Relaxed structures: Cu(111) on LaGaO3(010) (orthorhombic perovskite structure)

The metal film is strained to fit the substrate, and the learned potential PET-MAD placed it. DFT then relaxed the substrate's upper half and the film's two nearest planes, with the rest of the film rigid.

The interface (60 Cu, 24 Ga, 24 La and 72 O atoms), relaxed in r2SCAN+rVV10:
180
Lattice="-5.5075 5.481 0 -5.5075 -10.9621 0 0 0 34.592" pbc="T T F"
O -8.134 -6.322 5.5
O -8.134 -0.841 5.5
O -2.627 -0.841 5.5
Ga -8.564 -2.471 5.793
Ga -3.056 -2.471 5.793
Ga -3.056 3.01 5.793
O -9.812 -3.659 6.017
O -4.305 -3.659 6.017
O -4.305 1.822 6.017
O -7.824 -8.26 7.572
La -8.273 -5.282 7.557
La -2.765 -5.282 7.557
O -7.824 -2.779 7.572
O -2.316 -2.779 7.572
La -2.765 0.199 7.557
O -5.872 -5.63 7.71
O -5.872 -0.149 7.71
O -0.364 -0.149 7.71
La -5.513 -8.082 7.788
La -5.513 -2.601 7.788
La -5.513 2.88 7.788
O -9.407 -6.669 9.303
O -3.9 -6.669 9.303
O -3.9 -1.188 9.303
O -9.774 -3.915 9.35
O -4.266 -3.915 9.35
O -4.266 1.566 9.35
Ga -8.252 -8.201 9.644
Ga -11.01 -5.475 9.578
Ga -5.502 -5.475 9.578
Ga -8.252 -2.719 9.644
Ga -2.745 -2.719 9.644
Ga -5.502 0.006 9.578
O -7.022 -4.224 9.857
O -7.022 1.257 9.857
O -1.515 1.257 9.857
O -6.719 -7.02 9.954
O -6.719 -1.539 9.954
O -1.212 -1.539 9.954
La -8.227 -5.585 11.525
O -10.639 -5.432 11.536
O -5.131 -5.432 11.536
La -8.227 -0.103 11.525
La -2.72 -0.103 11.525
O -5.131 0.049 11.536
La -5.526 -8.338 11.596
La -5.526 -2.857 11.596
O -8.638 -2.695 11.57
O -3.13 -2.695 11.57
La -5.526 2.624 11.596
O -3.13 2.786 11.57
O -6.764 -6.974 13.217
O -7.005 -4.234 13.217
O -6.764 -1.493 13.217
O -1.256 -1.493 13.217
O -7.005 1.247 13.217
O -1.498 1.247 13.217
Ga -5.508 -5.481 13.499
Ga -8.261 -2.741 13.499
Ga -2.754 -2.741 13.499
Ga -5.508 0 13.499
Ga 0 0 13.499
Ga -2.754 2.74 13.499
O -9.525 -6.729 13.764
O -4.008 -6.724 13.759
O -9.759 -3.988 13.78
O -4.261 -3.979 13.786
O -4.015 -1.247 13.782
O -4.254 1.492 13.779
La -5.506 -8.129 15.443
O -5.855 -5.578 15.426
La -8.269 -5.376 15.403
La -5.488 -2.617 15.431
O -5.925 -0.029 15.441
O -0.414 -0.028 15.425
La -2.801 0.119 15.446
La -5.478 2.863 15.439
O -7.892 -8.261 15.462
La -2.803 -5.386 15.463
O -2.362 -2.806 15.468
O -7.909 -2.734 15.45
O -9.484 -6.659 17.014
O -4.041 -1.239 17.035
O -9.812 -3.976 17.062
O -4.274 -3.972 17.068
O -4.3 1.512 17.07
O -3.994 -6.703 17.215
Ga -5.508 -10.956 17.343
Ga -5.493 -5.478 17.355
Ga -8.263 -2.782 17.39
Ga -2.745 -2.745 17.413
Ga -5.51 0.023 17.37
Ga -2.812 2.743 17.453
O -7.001 -4.285 17.554
O -6.722 -6.992 17.724
O -6.736 -1.506 17.707
O -1.197 -1.505 17.675
O -1.525 1.231 17.708
O -7.035 1.182 17.801
La -8.239 -5.599 19.235
La -5.382 -2.81 19.208
La -5.43 -8.259 19.349
O -10.593 -5.455 19.343
O -8.605 -2.913 19.268
O -3.131 -2.532 19.283
O -3.312 2.914 19.303
O -5.173 -5.301 19.393
La -2.597 -0.076 19.399
O -4.956 0.019 19.363
La -5.671 2.612 19.426
La -8.171 -0.368 19.494
O -6.75 -9.505 20.915
O -6.61 -1.665 20.926
O -6.891 1.092 20.991
Ga -5.506 -10.911 21.196
O -1.241 -1.371 21.176
Ga -5.467 -0.161 21.168
Ga -5.401 -5.338 21.279
O -4.402 -6.966 21.372
O -7.224 -5.849 21.377
Cu -7.125 -9.168 22.803
Cu -7.205 -1.991 22.813
Cu -4.286 -8.229 22.883
Cu -8.967 -7.343 22.92
Cu -7.887 -4.526 22.867
Cu -2.303 -0.674 22.863
Cu -4.119 1.171 22.909
Cu -5.885 3.176 22.907
Cu -6.571 -6.77 23.046
Cu -3.617 -5.627 22.983
Cu -5.36 -3.73 22.999
Cu -3.01 -3.087 22.962
Cu -6.743 0.766 23.004
Cu -4.685 -1.259 23.093
Cu -10.21 -5.264 23.257
Cu -5.881 -7.978 24.919
Cu -7.825 -6.036 24.939
Cu -5.253 -5.407 24.897
Cu -6.953 -3.439 24.887
Cu -1.857 -2.045 24.916
Cu -8.778 -1.628 24.891
Cu -6.293 -0.879 24.909
Cu -1.095 0.47 24.883
Cu -5.514 1.642 24.932
Cu -2.895 2.309 24.874
Cu -2.635 -4.58 24.965
Cu -9.424 -4.06 24.995
Cu -4.423 -2.724 24.995
Cu -3.603 -0.178 24.966
Cu -4.806 4.082 24.989
Cu -5.541 -9.362 26.913
Cu -7.377 -7.535 26.913
Cu -4.807 -6.804 26.913
Cu -9.213 -5.708 26.913
Cu -6.642 -4.977 26.913
Cu -4.072 -4.247 26.913
Cu -8.478 -3.15 26.913
Cu -5.908 -2.42 26.913
Cu -3.338 -1.689 26.913
Cu -0.768 -0.958 26.913
Cu -7.744 -0.593 26.913
Cu -5.174 0.138 26.913
Cu -2.604 0.869 26.913
Cu -7.01 1.965 26.913
Cu -4.439 2.696 26.913
Cu -7.01 -8.997 28.969
Cu -4.439 -8.266 28.969
Cu -8.845 -7.17 28.969
Cu -6.275 -6.439 28.969
Cu -3.705 -5.708 28.969
Cu -10.681 -5.343 28.969
Cu -8.111 -4.612 28.969
Cu -5.541 -3.881 28.969
Cu -2.971 -3.15 28.969
Cu -7.377 -2.054 28.969
Cu -4.807 -1.323 28.969
Cu -2.236 -0.592 28.969
Cu -6.643 0.504 28.969
Cu -4.072 1.235 28.969
Cu -5.908 3.062 28.969

The substrate's slab alone (24 Ga, 24 La and 72 O atoms), relaxed in r2SCAN+rVV10:
120
Lattice="-5.5075 5.481 0 -5.5075 -10.9621 0 0 0 34.592" pbc="T T F"
O -8.134 -6.322 5.5
O -8.134 -0.841 5.5
O -2.627 -0.841 5.5
Ga -8.564 -2.471 5.793
Ga -3.056 -2.471 5.793
Ga -3.056 3.01 5.793
O -9.812 -3.659 6.017
O -4.305 -3.659 6.017
O -4.305 1.822 6.017
O -7.824 -8.26 7.571
La -8.273 -5.282 7.557
La -2.765 -5.282 7.557
O -7.824 -2.779 7.571
O -2.316 -2.779 7.571
La -2.765 0.199 7.557
O -5.872 -5.63 7.71
O -5.872 -0.149 7.71
O -0.364 -0.149 7.71
La -5.513 -8.082 7.788
La -5.513 -2.601 7.788
La -5.513 2.88 7.788
O -9.407 -6.669 9.303
O -3.9 -6.669 9.303
O -3.9 -1.188 9.303
O -9.774 -3.915 9.35
O -4.266 -3.915 9.35
O -4.266 1.566 9.35
Ga -8.252 -8.201 9.644
Ga -11.01 -5.475 9.578
Ga -5.502 -5.475 9.578
Ga -8.252 -2.719 9.644
Ga -2.745 -2.719 9.644
Ga -5.502 0.006 9.578
O -7.022 -4.224 9.857
O -7.022 1.257 9.857
O -1.515 1.257 9.857
O -6.719 -7.02 9.954
O -6.719 -1.539 9.954
O -1.212 -1.539 9.954
La -8.227 -5.585 11.525
O -10.639 -5.432 11.536
O -5.131 -5.432 11.536
La -8.227 -0.103 11.525
La -2.72 -0.103 11.525
O -5.131 0.049 11.536
La -5.526 -8.338 11.596
La -5.526 -2.857 11.596
O -8.638 -2.695 11.57
O -3.13 -2.695 11.57
La -5.526 2.624 11.596
O -3.13 2.786 11.57
O -6.764 -6.974 13.217
O -7.005 -4.234 13.217
O -6.764 -1.493 13.217
O -1.256 -1.493 13.217
O -7.005 1.247 13.217
O -1.498 1.247 13.217
Ga -5.508 -5.481 13.499
Ga -8.261 -2.741 13.499
Ga -2.754 -2.741 13.499
Ga -5.508 0 13.499
Ga 0 0 13.499
Ga -2.754 2.74 13.499
O -4.007 -6.724 13.739
O -9.531 -6.74 13.778
O -9.757 -3.996 13.785
O -4.255 -3.987 13.801
O -4.016 -1.255 13.784
O -4.247 1.489 13.782
La -5.512 -8.139 15.441
O -5.849 -5.633 15.413
La -8.283 -5.38 15.424
La -2.787 -5.413 15.426
O -7.934 -2.687 15.43
La -5.494 -2.619 15.438
O -5.882 -0.025 15.425
La -2.78 0.125 15.42
O -7.898 -8.281 15.474
O -2.348 -2.781 15.457
O -0.388 -0.025 15.451
La -5.445 2.851 15.475
O -4.251 -4.025 17.031
O -9.488 -6.68 17.056
O -9.797 -3.939 17.101
O -3.976 -1.224 17.099
O -4.246 1.468 17.116
O -3.98 -6.686 17.289
Ga -5.527 -5.483 17.329
Ga -10.988 -5.466 17.392
O -7.027 -4.295 17.417
Ga -2.75 -2.777 17.36
Ga -8.207 -2.735 17.377
Ga -5.514 0.022 17.36
Ga -2.768 2.719 17.513
O -6.699 -1.486 17.59
O -6.699 -7.035 17.718
O -1.189 -1.504 17.735
O -6.965 1.246 17.706
O -1.51 1.189 17.756
O -3.182 -2.781 19.236
La -2.769 -0.257 19.208
La -5.155 -8.245 19.297
La -8.111 -5.62 19.291
O -8.332 -2.877 19.285
La -5.592 -2.793 19.27
La -2.901 -5.372 19.378
O -10.442 -5.332 19.414
O -5.378 -5.227 19.366
O -5.084 -0.074 19.414
O -3.297 2.856 19.36
La -5.63 2.633 19.477
O -1.284 -1.19 20.932
O -6.847 1.112 21.026
Ga -0.312 0.256 21.081
O -3.965 -6.443 21.236
Ga -5.847 -0.305 21.186
O -5.993 -9.008 21.311
Ga -5.555 -5.784 21.321
O -7.252 -5.576 21.427
O -5.569 -1.975 21.441

The substrate's slab alone (24 Ga, 24 La and 72 O atoms), relaxed in r2SCAN+rVV10:
120
Lattice="-5.5075 5.481 0 -5.5075 -10.9621 0 0 0 34.592" pbc="T T F"
O -8.134 -6.322 5.5
O -8.134 -0.841 5.5
O -2.627 -0.841 5.5
Ga -8.564 -2.471 5.793
Ga -3.056 -2.471 5.793
Ga -3.056 3.01 5.793
O -9.812 -3.659 6.017
O -4.305 -3.659 6.017
O -4.305 1.822 6.017
O -7.824 -8.26 7.571
La -8.273 -5.282 7.557
La -2.765 -5.282 7.557
O -7.824 -2.779 7.571
O -2.316 -2.779 7.571
La -2.765 0.199 7.557
O -5.872 -5.63 7.71
O -5.872 -0.149 7.71
O -0.364 -0.149 7.71
La -5.513 -8.082 7.788
La -5.513 -2.601 7.788
La -5.513 2.88 7.788
O -9.407 -6.669 9.303
O -3.9 -6.669 9.303
O -3.9 -1.188 9.303
O -9.774 -3.915 9.35
O -4.266 -3.915 9.35
O -4.266 1.566 9.35
Ga -8.252 -8.201 9.644
Ga -11.01 -5.475 9.578
Ga -5.502 -5.475 9.578
Ga -8.252 -2.719 9.644
Ga -2.745 -2.719 9.644
Ga -5.502 0.006 9.578
O -7.022 -4.224 9.857
O -7.022 1.257 9.857
O -1.515 1.257 9.857
O -6.719 -7.02 9.954
O -6.719 -1.539 9.954
O -1.212 -1.539 9.954
La -8.227 -5.585 11.525
O -10.639 -5.432 11.536
O -5.131 -5.432 11.536
La -8.227 -0.103 11.525
La -2.72 -0.103 11.525
O -5.131 0.049 11.536
La -5.526 -8.338 11.596
La -5.526 -2.857 11.596
O -8.638 -2.695 11.57
O -3.13 -2.695 11.57
La -5.526 2.624 11.596
O -3.13 2.786 11.57
O -6.764 -6.974 13.217
O -7.005 -4.234 13.217
O -6.764 -1.493 13.217
O -1.256 -1.493 13.217
O -7.005 1.247 13.217
O -1.498 1.247 13.217
Ga -5.508 -5.481 13.499
Ga -8.261 -2.741 13.499
Ga -2.754 -2.741 13.499
Ga -5.508 0 13.499
Ga 0 0 13.499
Ga -2.754 2.74 13.499
O -9.517 -6.728 13.78
O -4.01 -6.728 13.78
O -9.759 -3.988 13.78
O -4.251 -3.988 13.78
O -4.01 -1.247 13.78
O -4.251 1.493 13.78
O -5.884 -5.527 15.427
La -8.28 -5.365 15.399
La -2.773 -5.365 15.399
O -5.884 -0.045 15.427
O -0.376 -0.045 15.427
La -2.773 0.116 15.399
O -7.885 -8.272 15.462
La -5.473 -8.119 15.47
O -7.885 -2.791 15.462
O -2.378 -2.791 15.462
La -5.473 -2.638 15.47
La -5.473 2.843 15.47
O -9.472 -6.683 17.042
O -3.965 -6.683 17.042
O -3.965 -1.202 17.042
O -9.777 -3.999 17.14
O -4.269 -3.999 17.14
O -4.269 1.482 17.14
Ga -5.499 -5.503 17.35
Ga -8.256 -2.747 17.418
Ga -2.748 -2.747 17.418
Ga -5.499 -0.022 17.35
Ga -2.748 2.734 17.418
Ga -5.499 5.459 17.35
O -7.02 -4.309 17.647
O -7.02 1.172 17.647
O -1.512 1.173 17.647
O -6.651 -7.036 17.694
O -6.651 -1.555 17.694
O -1.144 -1.555 17.694
La -8.267 -5.622 19.208
La -8.267 -0.141 19.208
La -2.76 -0.141 19.208
O -8.624 -2.594 19.284
O -3.116 -2.594 19.284
O -3.116 2.887 19.284
La -5.519 -8.423 19.438
O -10.578 -5.445 19.429
O -5.07 -5.445 19.429
La -5.519 -2.942 19.438
O -5.07 0.036 19.429
La -5.519 2.539 19.438
O -7.063 -4.569 20.979
O -7.063 0.912 20.979
O -1.556 0.912 20.979
Ga -5.811 -5.755 21.204
Ga -5.811 -0.274 21.204
Ga -0.304 -0.274 21.204
O -5.385 -7.388 21.494
O -5.385 -1.907 21.494
O -5.385 3.574 21.494

The strained film alone (60 Cu atoms), relaxed in r2SCAN+rVV10:
60
Lattice="-5.5075 5.481 0 -5.5075 -10.9621 0 0 0 34.592" pbc="T T F"
Cu -4.726 -9.187 23.905
Cu -6.562 -7.36 23.905
Cu -3.991 -6.629 23.905
Cu -8.398 -5.533 23.905
Cu -5.827 -4.802 23.905
Cu -3.257 -4.071 23.905
Cu -7.663 -2.975 23.905
Cu -5.093 -2.244 23.905
Cu -2.523 -1.514 23.905
Cu -6.929 -0.417 23.905
Cu -4.359 0.313 23.905
Cu -1.789 1.044 23.905
Cu -6.195 2.14 23.905
Cu -3.624 2.871 23.905
Cu -5.46 4.698 23.905
Cu -6.215 -8.848 25.871
Cu -8.051 -7.021 25.871
Cu -5.481 -6.29 25.871
Cu -2.91 -5.559 25.871
Cu -9.887 -5.194 25.871
Cu -7.316 -4.463 25.871
Cu -4.746 -3.732 25.871
Cu -2.176 -3.001 25.871
Cu -9.152 -2.636 25.871
Cu -6.582 -1.905 25.871
Cu -4.012 -1.174 25.871
Cu -1.442 -0.443 25.871
Cu -5.848 0.653 25.871
Cu -3.278 1.384 25.871
Cu -5.113 3.211 25.871
Cu -5.87 -10.333 27.858
Cu -7.705 -8.506 27.858
Cu -5.135 -7.776 27.858
Cu -9.541 -6.679 27.858
Cu -6.971 -5.949 27.858
Cu -4.401 -5.218 27.858
Cu -8.807 -4.122 27.858
Cu -6.237 -3.391 27.858
Cu -3.667 -2.66 27.858
Cu -1.096 -1.929 27.858
Cu -8.073 -1.564 27.858
Cu -5.502 -0.833 27.858
Cu -2.932 -0.102 27.858
Cu -7.338 0.994 27.858
Cu -4.768 1.725 27.858
Cu -4.768 -9.237 29.914
Cu -6.604 -7.41 29.914
Cu -4.034 -6.679 29.914
Cu -8.44 -5.583 29.914
Cu -5.87 -4.852 29.914
Cu -3.299 -4.122 29.914
Cu -7.705 -3.025 29.914
Cu -5.135 -2.295 29.914
Cu -2.565 -1.564 29.914
Cu -6.971 -0.468 29.914
Cu -4.401 0.263 29.914
Cu -1.831 0.994 29.914
Cu -6.237 2.09 29.914
Cu -3.667 2.821 29.914
Cu -5.502 4.648 29.914
